Relaxed surfaces of LaSrAlGeO6 (P4mm)

Miller indices refer to the conventional cell with roughly a = 3.8 Å, c = 7.6 Å. A slab's termination, or an adsorbate's site, needn't be the most stable one. Unless it was free, the lattice is the bulk crystal's, which may come from another functional.

A (101) slab (6 Al, 6 Ge, 6 La, 36 O and 6 Sr atoms), relaxed in PBEsol with the first 24 atoms held:
60
Lattice="7.5948 0 0 0 8.488 0 0 0 25.8364" pbc="T T F"
Sr 0 1.678 11.216
Sr 3.797 1.678 11.216
O 1.899 5.937 11.224
O 5.696 5.937 11.224
O 1.899 3.493 12.124
O 5.696 3.493 12.124
O 0 7.611 12.061
O 3.797 7.611 12.061
Al 1.899 7.698 12.105
Al 5.696 7.698 12.105
O 1.899 0.91 12.955
O 5.696 0.91 12.955
La 0 5.206 12.981
La 3.797 5.206 12.981
O 0 2.644 13.822
Ge 1.899 2.554 13.777
O 3.797 2.644 13.822
Ge 5.696 2.554 13.777
O 1.899 6.761 13.759
O 5.696 6.761 13.759
O 1.899 4.239 14.62
O 5.696 4.239 14.62
Sr 0 8.467 14.612
Sr 3.797 8.467 14.612
Sr 7.569 3.426 8.045
O 1.862 7.673 8.121
O 7.256 0.888 8.308
O 3.921 0.721 8.63
O 1.766 5.111 8.727
O 5.841 5.322 8.71
Al 2.106 0.779 8.837
Al 5.628 1.02 8.95
O 1.799 2.481 9.435
La 3.634 6.708 9.393
La 0.094 6.898 9.465
O 5.716 2.673 9.568
Ge 1.905 4.217 10.289
Ge 5.671 4.356 10.286
O 5.744 8.446 10.372
O 1.886 0.08 10.49
O 0.006 4.245 10.499
O 3.776 4.338 10.491
O 5.707 1.74 15.498
Al 1.887 6.009 15.489
O 3.801 5.993 15.48
Al 5.686 6.004 15.536
O 7.571 5.959 15.451
O 2.053 1.884 16.01
O 1.892 7.72 16.223
La 3.876 3.569 16.365
La 0.02 3.826 16.501
O 5.446 7.78 16.626
Ge 5.81 0.942 17.127
O 1.986 4.964 17.121
O 5.646 4.985 17.114
Ge 1.669 0.636 17.284
O 7.548 1.215 17.482
O 4.817 2.007 18.002
Sr 3.607 6.686 17.975
O 2.508 0.23 18.692

A (110) slab (4 Al, 4 Ge, 4 La, 24 O and 4 Sr atoms), relaxed in PBEsol with the first 16 atoms held:
40
Lattice="5.3704 0 0 0 7.5911 0 0 0 26.3807" pbc="T T F"
La 0 0.13 11.848
Al 2.685 1.966 11.848
Sr 0 3.776 11.848
O 2.685 3.867 11.848
Ge 2.685 5.705 11.848
O 2.685 7.589 11.848
O 1.343 1.869 13.19
O 4.028 1.869 13.19
O 1.343 5.805 13.19
O 4.028 5.805 13.19
La 2.685 0.13 14.533
Al 0 1.966 14.533
Sr 2.685 3.776 14.533
O 0 3.867 14.533
Ge 0 5.705 14.533
O 0 7.589 14.533
O 1.595 1.836 8.087
O 3.73 5.806 8.073
Sr 2.662 3.801 9.043
La 2.646 0.114 9.074
O 0.032 3.887 9.092
O 0.029 7.571 9.145
Al 0.232 1.979 9.238
Ge 5.116 5.715 9.187
O 3.995 1.887 10.264
O 1.475 5.79 10.29
O 1.281 1.886 10.679
O 4.2 5.767 10.748
O 1.514 5.767 15.633
O 3.967 1.886 15.702
O 1.31 1.887 16.116
O 4.16 5.79 16.091
Al 2.917 1.979 17.142
Ge 2.431 5.715 17.194
O 2.715 7.571 17.236
La 5.331 0.114 17.306
Sr 5.347 3.801 17.338
O 2.717 3.887 17.289
O 4.281 1.836 18.294
O 1.044 5.806 18.308

A (101) slab (3 Al, 3 Ge, 3 La, 18 O and 3 Sr atoms), relaxed in PBEsol with the first 10 atoms held:
30
Lattice="3.7974 0 0 0 8.488 0 0 0 24.9915" pbc="T T F"
O 0 7.611 11.216
O 1.899 3.493 11.279
Al 1.899 7.698 11.26
O 1.899 0.91 12.11
La 0 5.206 12.136
Ge 1.899 2.554 12.932
O 1.899 6.761 12.914
O 0 2.644 12.977
O 1.899 4.239 13.775
Sr 0 8.467 13.767
O 0 0.656 7.703
O 1.899 5.514 7.997
Al 1.899 1.03 8.061
O 1.899 2.618 8.756
La 0 6.784 8.782
Ge 1.899 4.335 9.38
O 1.899 8.421 9.465
O 0 4.377 9.691
Sr 0 1.827 10.394
O 1.899 5.944 10.509
O 1.899 1.697 14.615
Al 1.899 5.933 14.607
O 0 5.958 14.653
La 0 3.499 15.662
O 1.899 7.725 15.731
Ge 1.899 0.988 16.285
O 1.899 5.166 16.343
O 0 0.738 16.558
Sr 0 6.731 16.923
O 1.899 2.587 17.039

A (001) slab (2 Al, 2 Ge, 2 La, 12 O and 2 Sr atoms), relaxed in PBEsol with the first 10 atoms held:
20
Lattice="3.7974 0 0 0 3.7974 0 0 0 29.0131" pbc="T T F"
O 1.899 1.899 11.633
La 0 0 11.765
O 1.899 0 13.504
O 0 1.899 13.504
Al 1.899 1.899 13.602
Sr 0 0 15.411
O 1.899 1.899 15.503
Ge 1.899 1.899 17.34
O 1.899 0 17.441
O 0 1.899 17.441
O 1.899 1.899 7.865
Sr 0 0 7.983
Ge 1.899 1.899 9.734
O 1.899 0 9.798
O 0 1.899 9.798
O 1.899 1.899 19.216
La 0 0 19.452
O 1.899 0 21.096
O 0 1.899 21.096
Al 1.899 1.899 21.1

A (201) slab (12 Al, 12 Ge, 12 La, 72 O and 12 Sr atoms), relaxed in PBEsol with the first 44 atoms held:
120
Lattice="7.5948 0 0 0 15.6499 0 0 0 26.7239" pbc="T T F"
La 0 6.569 11.536
La 3.797 6.569 11.536
O 1.899 14.266 11.504
O 5.696 14.266 11.504
O 0 0.431 11.958
O 3.797 0.431 11.958
Al 1.899 0.525 11.982
Al 5.696 0.525 11.982
O 1.899 8.256 11.958
O 5.696 8.256 11.958
O 1.899 2.37 12.443
O 5.696 2.37 12.443
Sr 0 10.106 12.421
Sr 3.797 10.106 12.421
O 0 4.25 12.913
Ge 1.899 4.152 12.889
O 3.797 4.25 12.913
Ge 5.696 4.152 12.889
O 1.899 12.075 12.913
O 5.696 12.075 12.913
O 1.899 5.98 13.346
O 5.696 5.98 13.346
La 0 13.933 13.378
La 3.797 13.933 13.378
O 0 7.795 13.8
O 3.797 7.795 13.8
Al 1.899 7.89 13.824
Al 5.696 7.89 13.824
O 1.899 15.62 13.8
O 5.696 15.62 13.8
Sr 0 1.82 14.263
Sr 3.797 1.82 14.263
O 1.899 9.734 14.285
O 5.696 9.734 14.285
Ge 1.899 11.516 14.731
Ge 5.696 11.516 14.731
O 1.899 3.789 14.755
O 5.696 3.789 14.755
O 0 11.614 14.755
O 3.797 11.614 14.755
La 0 5.647 15.22
La 3.797 5.647 15.22
O 1.899 13.344 15.188
O 5.696 13.344 15.188
La 0.015 7.744 8.06
O 1.897 15.272 8.108
O 7.446 1.275 8.24
O 3.945 1.292 8.252
O 1.657 9.307 8.325
O 5.961 9.298 8.303
Al 1.889 1.389 8.393
Al 5.699 1.654 8.503
O 1.877 3.267 8.725
O 5.73 3.39 8.793
Sr 3.768 10.846 8.807
O 0.007 5.322 8.949
Sr 0.002 11.109 8.914
O 1.932 12.827 9.218
O 5.688 13.025 9.152
Ge 1.903 4.994 9.275
Ge 5.672 5.067 9.316
O 3.785 5.091 9.41
O 1.853 6.835 9.593
O 5.738 6.863 9.566
La 0.11 14.817 9.594
La 3.674 14.78 9.564
O 5.703 0.867 10.124
Al 1.949 8.801 10.121
Al 5.651 8.828 10.105
O 1.891 1.028 10.196
O 7.59 8.64 10.241
O 3.804 8.772 10.189
Sr 0.027 2.701 10.586
Sr 3.761 2.695 10.557
O 5.708 10.666 10.611
O 1.88 10.595 10.696
Ge 1.913 12.42 11.001
Ge 5.683 12.501 10.954
O 1.778 4.685 11.083
O 5.804 4.747 11.11
O 0.001 12.522 11.095
O 3.8 12.491 11.11
O 1.959 7.353 15.622
O 5.624 7.423 15.66
O 0.006 15.175 15.7
Al 1.882 15.216 15.667
O 3.8 15.174 15.666
Al 5.723 15.264 15.655
Sr 3.792 9.195 15.974
Sr 7.561 9.202 16.05
O 5.706 1.46 16.109
O 1.893 1.421 16.154
O 0.011 3.276 16.545
O 3.792 3.375 16.455
Ge 1.864 3.241 16.631
Ge 5.744 3.26 16.618
O 5.7 11.039 16.569
O 1.913 11.17 16.61
La 3.873 13.136 17.047
O 5.611 5.136 17.05
O 1.997 5.15 17.089
La 7.559 13.032 17.199
O 7.567 6.946 17.409
Al 1.832 6.999 17.384
Al 5.728 7.051 17.422
O 1.93 14.594 17.543
O 5.691 14.739 17.497
Sr 3.804 0.945 17.775
Sr 7.574 1.022 17.814
O 3.844 6.793 17.763
O 1.907 8.722 17.933
O 5.744 8.901 18.129
Ge 1.962 10.417 18.288
Ge 5.442 10.62 18.349
O 2.155 2.807 18.417
O 5.462 2.794 18.401
La 3.816 4.484 18.608
O 3.644 10.881 18.619
O 5.804 12.247 18.823
O 0.644 11.273 18.931

A (100) slab (6 Al, 6 Ge, 6 La, 36 O and 6 Sr atoms), relaxed in PBEsol:
60
Lattice="3.7974 0 0 0 15.1822 0 0 0 27.0323" pbc="T T F"
O 1.899 3.853 7.716
O 0 1.596 7.813
Al 1.899 2.145 7.944
Ge 1.899 5.657 7.947
O 1.899 7.446 7.911
O 0 5.705 7.966
La 0 7.827 9.403
O 1.899 9.63 9.636
O 1.899 1.805 9.695
O 1.899 13.485 9.697
Sr 0 3.851 9.796
O 1.899 5.558 9.793
Sr 0 11.408 9.843
La 0 0.116 9.885
O 1.899 7.59 11.507
Al 1.899 9.549 11.514
O 1.899 0.057 11.628
O 0 1.863 11.631
Ge 1.899 5.713 11.628
O 0 9.5 11.555
O 1.899 11.501 11.623
Ge 1.899 13.343 11.582
O 0 13.414 11.638
Al 1.899 1.972 11.722
O 1.899 3.832 11.719
O 0 5.768 11.67
La 0 7.727 13.374
O 1.899 9.435 13.439
O 1.899 5.885 13.524
Sr 0 11.393 13.478
O 1.899 13.476 13.509
O 1.899 1.844 13.594
Sr 0 3.802 13.555
La 0 0.136 13.658
Al 1.899 9.563 15.31
O 1.899 11.423 15.314
O 1.899 3.91 15.41
O 0 5.823 15.395
O 1.899 7.648 15.404
O 0 9.454 15.401
Ge 1.899 13.304 15.405
O 0 13.359 15.363
O 0 1.909 15.477
Al 1.899 1.957 15.519
Ge 1.899 5.752 15.45
O 1.899 15.181 15.526
La 0 7.707 17.148
Sr 0 3.817 17.189
Sr 0 11.442 17.237
O 1.899 13.15 17.239
O 1.899 5.894 17.336
O 1.899 9.396 17.337
O 1.899 2.039 17.396
La 0 0.236 17.629
Al 1.899 9.736 19.088
Ge 1.899 13.248 19.085
O 0 13.296 19.067
O 1.899 15.037 19.121
O 0 9.187 19.22
O 1.899 11.444 19.317
